Relaxed structures: Fm-3m HfC(100) on R-3 BaSnF6(10-10)

5 cells of HfC(100) on 1 of BaSnF6(10-10), with [031] along [0001]; the film is strained by −0.1% and −0.1% in the plane and +0.2% along its normal. The learned potential PET-MAD placed the film on the substrate, for up to three pairs of terminations. DFT then relaxed up to 6 Å on each side of the interface, with the rest of the substrate held and the rest of the film rigid, and the same atoms of each slab alone.

The interface (9 Ba, 25 C, 54 F, 25 Hf and 9 Sn atoms), relaxed in r2SCAN+rVV10:
122
Lattice="7.3183 0 0 0 7.32 0 0 0 44.8" pbc="T T F"
F 4.751 7.032 7.031
F 0.139 1.068 7.386
F 0.073 5.905 8.106
Sn 6.116 0.057 8.407
Ba 2.408 7.28 8.616
F 4.872 1.552 8.886
F 7.182 3.288 9.212
F 2.455 4.726 9.436
F 4.919 6.193 9.514
F 7.251 0.455 10.009
F 2.405 2.183 10.087
Sn 1.196 3.681 10.573
Ba 4.909 3.658 10.652
F 0.045 5.209 11.061
F 2.436 6.918 11.28
F 4.852 1.095 11.661
F 0.043 2.609 11.781
F 2.478 4.051 12.038
F 4.881 5.833 12.365
Ba 7.302 0.028 12.73
Sn 3.655 0.002 12.788
F 2.428 1.502 13.165
F 4.867 3.245 13.395
F 0.012 4.747 13.783
F 2.428 6.233 13.884
F 4.891 0.415 14.272
F 0.012 2.158 14.502
Ba 2.439 3.66 14.89
Sn 6.099 3.66 14.89
F 4.867 5.162 15.278
F 7.307 6.905 15.509
F 2.451 1.087 15.896
F 4.867 2.573 15.997
F 0.012 4.075 16.385
F 2.451 5.818 16.615
Sn 1.22 0 17.003
Ba 4.879 0 17.003
F 7.307 1.502 17.391
F 2.428 3.245 17.622
F 4.891 4.747 18.01
F 7.307 6.233 18.11
F 2.451 0.415 18.498
F 4.891 2.158 18.729
Ba 0 3.66 19.116
Sn 3.659 3.66 19.116
F 2.428 5.162 19.504
F 4.867 6.905 19.735
F 0.012 1.087 20.123
F 2.428 2.573 20.223
F 4.891 4.075 20.611
F 0.115 5.86 20.828
Ba 2.5 0.006 21.227
Sn 6.13 7.286 21.226
F 4.853 1.412 21.718
F 7.253 3.449 21.998
F 2.566 4.783 22.227
F 5.072 6.115 22.373
F 0.07 0.584 22.615
F 2.206 2.163 23.048
Sn 1.244 3.914 23.389
Ba 4.818 3.462 23.613
F 0.337 5.588 23.801
F 3.256 6.794 24.302
F 7.259 3.059 24.636
F 5.204 1.011 24.795
F 2.538 3.964 24.833
Ba 0.848 0.633 25.098
F 4.781 4.96 26.005
Sn 4.214 6.981 26.071
F 3.131 1.498 26.245
F 2.101 6.149 26.376
F 6.338 6.979 26.431
C 4.128 6.833 28.284
Hf 4.879 4.572 28.432
Hf 6.358 0.253 28.521
C 1.153 0.974 28.494
Hf 3.35 1.755 28.454
C 5.586 2.426 28.477
C 2.642 3.873 28.522
Hf 1.868 6.031 28.463
Hf 0.45 3.157 28.587
C 7.063 5.295 28.56
C 4.84 4.635 30.746
C 6.293 0.222 30.779
Hf 1.207 0.951 30.788
C 3.387 1.674 30.761
Hf 5.567 2.417 30.793
C 0.453 3.148 30.794
Hf 2.666 3.904 30.784
Hf 7.027 5.356 30.79
C 1.944 6.092 30.782
Hf 4.109 6.82 30.786
Hf 6.311 0.227 33.096
C 1.188 0.959 33.096
Hf 3.383 1.691 33.096
C 5.579 2.423 33.096
Hf 0.456 3.155 33.096
C 2.651 3.887 33.096
Hf 4.847 4.619 33.096
C 7.042 5.351 33.096
Hf 1.92 6.083 33.096
C 4.115 6.815 33.096
C 6.31 0.229 35.428
Hf 1.188 0.959 35.373
C 3.382 1.693 35.428
Hf 5.579 2.423 35.373
C 0.455 3.157 35.428
Hf 2.652 3.887 35.373
C 4.846 4.621 35.428
Hf 7.043 5.351 35.373
C 1.919 6.085 35.428
Hf 4.115 6.815 35.373
Hf 6.31 0.228 37.631
Hf 3.383 1.692 37.631
Hf 0.455 3.156 37.631
Hf 4.846 4.62 37.631
Hf 1.919 6.084 37.631
C 1.187 0.962 37.712
C 5.578 2.426 37.712
C 2.651 3.89 37.712
C 7.042 5.354 37.712
C 4.115 6.818 37.712

The strained slab of Fm-3m HfC(100) alone (25 C and 25 Hf atoms), relaxed in r2SCAN+rVV10:
50
Lattice="7.3183 0 0 0 7.32 0 0 0 22.4" pbc="T T F"
Hf 6.32 0.241 6.644
C 1.197 0.973 6.596
Hf 3.393 1.705 6.644
C 5.588 2.437 6.596
Hf 0.465 3.169 6.644
C 2.661 3.901 6.596
Hf 4.856 4.633 6.644
C 7.052 5.365 6.596
Hf 1.929 6.097 6.644
C 4.124 6.829 6.596
C 6.32 0.241 8.876
Hf 1.197 0.973 8.894
C 3.393 1.705 8.876
Hf 5.588 2.437 8.894
C 0.465 3.169 8.876
Hf 2.661 3.901 8.894
C 4.856 4.633 8.876
Hf 7.052 5.365 8.894
C 1.929 6.097 8.876
Hf 4.125 6.829 8.894
Hf 6.32 0.241 11.201
C 1.197 0.973 11.201
Hf 3.393 1.705 11.201
C 5.588 2.437 11.201
Hf 0.465 3.169 11.201
C 2.661 3.901 11.201
Hf 4.856 4.633 11.201
C 7.052 5.365 11.201
Hf 1.929 6.097 11.201
C 4.125 6.829 11.201
C 6.319 0.243 13.532
Hf 1.198 0.973 13.478
C 3.392 1.707 13.532
Hf 5.589 2.437 13.478
C 0.465 3.171 13.532
Hf 2.661 3.901 13.478
C 4.856 4.635 13.532
Hf 7.052 5.365 13.478
C 1.928 6.099 13.532
Hf 4.125 6.829 13.478
Hf 6.319 0.242 15.736
Hf 3.392 1.706 15.736
Hf 0.465 3.17 15.736
Hf 4.856 4.634 15.736
Hf 1.928 6.098 15.736
C 1.197 0.975 15.816
C 5.588 2.439 15.816
C 2.661 3.904 15.816
C 7.051 5.367 15.816
C 4.124 6.831 15.816
